Relaxed structures: Im-3m Li(110) on P6/mmm AlB2(0001)

14 cells of Li(110) on 15 of AlB2(0001), with [1-15] along [1-210]; the film is strained by −0.4% and −2.5% in the plane and +0.8% along its normal. The learned potential PET-MAD placed the film on the substrate, for up to three pairs of terminations. DFT then relaxed up to 6 Å on each side of the interface, with the rest of the substrate held and the rest of the film rigid, and the same atoms of each slab alone.

The interface (Al60B120Li70), relaxed in r2SCAN+rVV10:
250
Lattice="-4.4825 -7.7639 0 10.4591 -7.7639 0 0 0 38.4" pbc="T T F"
B 5.99 -13.791 7.515
B 3.002 -12.066 7.515
B 5.99 -12.066 7.515
B 1.507 -11.203 7.515
B 4.495 -11.203 7.515
B 7.484 -11.203 7.515
B -1.481 -9.478 7.515
B 1.507 -9.478 7.515
B 4.496 -9.478 7.515
B 7.484 -9.478 7.515
B -2.975 -8.615 7.515
B 0.013 -8.615 7.515
B 3.001 -8.615 7.515
B 5.989 -8.615 7.515
B 8.978 -8.615 7.515
B -2.975 -6.89 7.515
B 0.013 -6.89 7.515
B 3.002 -6.89 7.515
B 5.99 -6.89 7.515
B 8.978 -6.89 7.515
B -1.481 -6.027 7.515
B 1.507 -6.027 7.515
B 4.495 -6.027 7.515
B 7.484 -6.027 7.515
B -1.481 -4.302 7.515
B 1.507 -4.302 7.515
B 4.496 -4.302 7.515
B 0.013 -3.439 7.515
B 3.001 -3.439 7.515
B 0.013 -1.714 7.515
Al 4.494 -12.93 9.02
Al 0.012 -10.342 9.02
Al 3 -10.342 9.02
Al 5.988 -10.342 9.02
Al -4.471 -7.754 9.02
Al -1.482 -7.754 9.02
Al 1.506 -7.754 9.02
Al 4.494 -7.754 9.02
Al 7.483 -7.754 9.02
Al -2.977 -5.166 9.02
Al 0.012 -5.166 9.02
Al 3 -5.166 9.02
Al 5.988 -5.166 9.02
Al -1.482 -2.578 9.02
Al 1.506 -2.578 9.02
B 5.985 -13.802 10.765
B 2.997 -12.077 10.764
B 5.985 -12.077 10.764
B 1.502 -11.214 10.765
B 4.491 -11.214 10.765
B 7.479 -11.214 10.765
B -1.485 -9.489 10.764
B 1.503 -9.489 10.764
B 4.491 -9.489 10.764
B 7.479 -9.489 10.764
B -2.98 -8.626 10.765
B 0.008 -8.626 10.765
B 2.996 -8.626 10.765
B 5.985 -8.626 10.765
B 8.973 -8.626 10.765
B -2.98 -6.901 10.764
B 0.009 -6.901 10.764
B 2.997 -6.901 10.764
B 5.985 -6.901 10.764
B 8.974 -6.901 10.764
B -1.486 -6.038 10.765
B 1.502 -6.038 10.765
B 4.491 -6.038 10.765
B 7.479 -6.038 10.765
B -1.485 -4.313 10.764
B 1.503 -4.313 10.764
B 4.491 -4.313 10.764
B 0.008 -3.45 10.765
B 2.997 -3.45 10.765
B 0.009 -1.725 10.764
Al 4.482 -12.94 12.364
Al 0 -10.352 12.364
Al 2.988 -10.352 12.364
Al 5.977 -10.352 12.364
Al -1.494 -7.764 12.364
Al 1.494 -7.764 12.364
Al 4.482 -7.764 12.364
Al 7.471 -7.764 12.364
Al -2.988 -5.176 12.364
Al 0 -5.176 12.364
Al 2.988 -5.176 12.364
Al 5.977 -5.176 12.364
Al -1.494 -2.588 12.364
Al 1.494 -2.588 12.364
Al 0 0 12.364
B 5.977 -13.803 13.996
B 2.988 -12.077 13.996
B 5.977 -12.077 13.996
B 1.494 -11.214 13.996
B 4.482 -11.214 13.996
B 7.471 -11.214 13.996
B -1.494 -9.489 13.996
B 1.494 -9.489 13.996
B 4.482 -9.489 13.996
B 7.471 -9.489 13.996
B -2.988 -8.627 13.996
B 0 -8.627 13.996
B 2.988 -8.627 13.996
B 5.977 -8.627 13.996
B 8.965 -8.627 13.996
B -2.988 -6.901 13.996
B 0 -6.901 13.996
B 2.988 -6.901 13.996
B 5.977 -6.901 13.996
B 8.965 -6.901 13.996
B -1.494 -6.039 13.996
B 1.494 -6.039 13.996
B 4.482 -6.039 13.996
B 7.471 -6.039 13.996
B -1.494 -4.313 13.996
B 1.494 -4.313 13.996
B 4.482 -4.313 13.996
B 0 -3.451 13.996
B 2.988 -3.451 13.996
B 0 -1.725 13.996
Al 2.991 -10.349 15.648
Al 5.977 -10.349 15.644
Al 8.97 -10.338 15.638
Al -1.488 -7.769 15.636
Al 1.5 -7.769 15.64
Al 4.491 -7.759 15.644
Al 7.477 -7.758 15.649
Al -2.989 -5.175 15.648
Al 0.004 -5.177 15.629
Al 3.001 -5.173 15.643
Al 1.499 -2.579 15.631
Al 5.973 -15.51 15.664
Al 4.479 -12.933 15.659
Al 0.019 -10.36 15.657
Al 5.99 -5.175 15.656
B 5.99 -12.062 17.247
B 7.491 -11.2 17.245
B -1.487 -9.489 17.228
B 1.502 -9.49 17.25
B 7.482 -9.476 17.246
B -2.975 -8.617 17.234
B 0.015 -8.63 17.241
B 8.981 -8.61 17.242
B 0.005 -6.906 17.227
B 2.992 -6.898 17.247
B -1.477 -6.032 17.234
B 1.504 -6.039 17.238
B -1.481 -4.303 17.227
B 1.496 -4.311 17.23
B 0.016 -3.438 17.22
B 0.007 -1.713 17.228
B 5.993 -13.785 17.256
B 2.999 -12.069 17.277
B 1.504 -11.212 17.279
B 4.499 -11.202 17.257
B 4.491 -9.48 17.254
B 2.999 -8.621 17.258
B 5.99 -8.62 17.256
B -2.982 -6.891 17.258
B 5.984 -6.896 17.26
B 8.981 -6.889 17.27
B 4.492 -6.035 17.255
B 7.487 -6.032 17.27
B 4.489 -4.312 17.257
B 3 -3.449 17.253
Al 2.946 -10.316 18.939
Al -1.478 -7.864 18.911
Al 4.437 -7.777 18.931
Al 0.009 -5.19 18.905
Al 2.85 -5.247 18.945
Al 1.462 -2.522 18.892
Al 4.535 -12.725 19.014
Al 6.113 -10.291 18.951
Al 1.38 -7.851 18.953
Al 7.61 -7.745 18.951
Al 6.004 -5.31 18.984
Al -2.779 -5.034 18.969
Al -1.341 -2.443 18.951
Al 6.081 -15.11 19.136
Al -0.048 -10.626 19.071
Li 5.931 -7.54 21.148
Li 6.352 -12.554 21.206
Li 1.957 -11.524 21.221
Li 4.628 -10.488 21.159
Li 7.687 -9.656 21.202
Li -0.083 -8.974 21.2
Li 2.901 -8.368 21.18
Li -2.111 -6.741 21.194
Li 8.602 -6.518 21.236
Li 1.115 -6.181 21.191
Li 4.223 -5.479 21.174
Li -0.869 -4.01 21.19
Li 2.388 -3.416 21.189
Li 0.312 -1.252 21.199
Li 6.322 -14.531 23.695
Li 4.377 -12.263 23.711
Li 7.202 -11.234 23.736
Li -2.149 -8.99 23.697
Li 5.3 -8.998 23.704
Li 3.4 -6.753 23.725
Li 6.211 -5.74 23.704
Li 4.302 -3.465 23.696
Li 2.507 -9.993 23.759
Li 8.086 -7.989 23.774
Li 0.613 -7.79 23.785
Li -1.315 -5.63 23.775
Li 1.478 -4.556 23.758
Li -0.462 -2.402 23.794
Li 4.042 -13.984 26.206
Li 6.817 -12.875 26.206
Li 2.121 -11.765 26.206
Li 4.896 -10.656 26.206
Li 0.2 -9.547 26.206
Li 7.67 -9.547 26.206
Li 2.975 -8.438 26.206
Li -1.721 -7.329 26.206
Li 5.749 -7.329 26.206
Li 1.053 -6.22 26.206
Li 3.828 -5.111 26.206
Li -0.868 -4.002 26.206
Li 1.907 -2.892 26.206
Li -0.014 -0.674 26.206
Li 6.387 -14.532 28.635
Li 4.466 -12.314 28.635
Li 7.241 -11.205 28.635
Li 2.545 -10.095 28.635
Li -2.151 -8.986 28.635
Li 5.32 -8.986 28.635
Li 0.624 -7.877 28.635
Li 8.095 -7.877 28.635
Li 3.399 -6.768 28.635
Li -1.297 -5.659 28.635
Li 6.174 -5.659 28.635
Li 1.478 -4.55 28.635
Li 4.253 -3.441 28.635
Li -0.443 -2.332 28.635
Li 4.024 -13.968 31.008
Li 6.799 -12.859 31.008
Li 2.103 -11.75 31.008
Li 4.878 -10.641 31.008
Li 0.182 -9.532 31.008
Li 7.653 -9.532 31.008
Li 2.957 -8.423 31.008
Li -1.739 -7.314 31.008
Li 5.732 -7.314 31.008
Li 1.036 -6.204 31.008
Li 3.811 -5.095 31.008
Li -0.885 -3.986 31.008
Li 1.89 -2.877 31.008
Li -0.031 -0.659 31.008

The strained slab of Im-3m Li(110) alone (Li70), relaxed in r2SCAN+rVV10:
70
Lattice="-4.4825 -7.7639 0 10.4591 -7.7639 0 0 0 23.04" pbc="T T F"
Li 3.965 -13.903 6.735
Li 6.733 -12.798 6.709
Li 2.05 -11.68 6.717
Li 4.82 -10.569 6.726
Li 0.118 -9.469 6.731
Li 7.592 -9.476 6.719
Li 2.894 -8.352 6.729
Li -1.792 -7.244 6.735
Li 5.671 -7.249 6.716
Li 0.984 -6.133 6.721
Li 3.758 -5.04 6.725
Li -0.947 -3.924 6.735
Li 1.829 -2.817 6.723
Li -0.09 -0.594 6.727
Li 6.364 -14.473 9.107
Li 4.447 -12.258 9.106
Li 7.225 -11.161 9.101
Li 2.522 -10.039 9.103
Li -2.165 -8.944 9.11
Li 5.312 -8.937 9.105
Li 0.599 -7.821 9.105
Li 8.085 -7.84 9.103
Li 3.391 -6.72 9.109
Li -1.313 -5.609 9.114
Li 6.159 -5.608 9.092
Li 1.466 -4.502 9.109
Li 4.235 -3.393 9.103
Li -0.451 -2.285 9.11
Li 4.066 -13.949 11.529
Li 6.841 -12.84 11.529
Li 2.145 -11.73 11.529
Li 4.92 -10.621 11.529
Li 0.224 -9.512 11.529
Li 7.694 -9.512 11.529
Li 2.998 -8.403 11.529
Li -1.698 -7.294 11.529
Li 5.773 -7.294 11.529
Li 1.077 -6.185 11.529
Li 3.852 -5.076 11.529
Li -0.844 -3.967 11.529
Li 1.931 -2.857 11.529
Li 0.01 -0.639 11.529
Li 6.411 -14.497 13.958
Li 4.49 -12.279 13.958
Li 7.265 -11.17 13.958
Li 2.569 -10.061 13.958
Li -2.127 -8.951 13.958
Li 5.344 -8.951 13.958
Li 0.648 -7.842 13.958
Li 8.119 -7.842 13.958
Li 3.423 -6.733 13.958
Li -1.273 -5.624 13.958
Li 6.198 -5.624 13.958
Li 1.502 -4.515 13.958
Li 4.277 -3.406 13.958
Li -0.419 -2.297 13.958
Li 4.048 -13.933 16.331
Li 6.823 -12.824 16.331
Li 2.127 -11.715 16.331
Li 4.902 -10.606 16.331
Li 0.206 -9.497 16.331
Li 7.677 -9.497 16.331
Li 2.981 -8.388 16.331
Li -1.715 -7.279 16.331
Li 5.756 -7.279 16.331
Li 1.06 -6.169 16.331
Li 3.835 -5.06 16.331
Li -0.861 -3.951 16.331
Li 1.914 -2.842 16.331
Li -0.007 -0.624 16.331
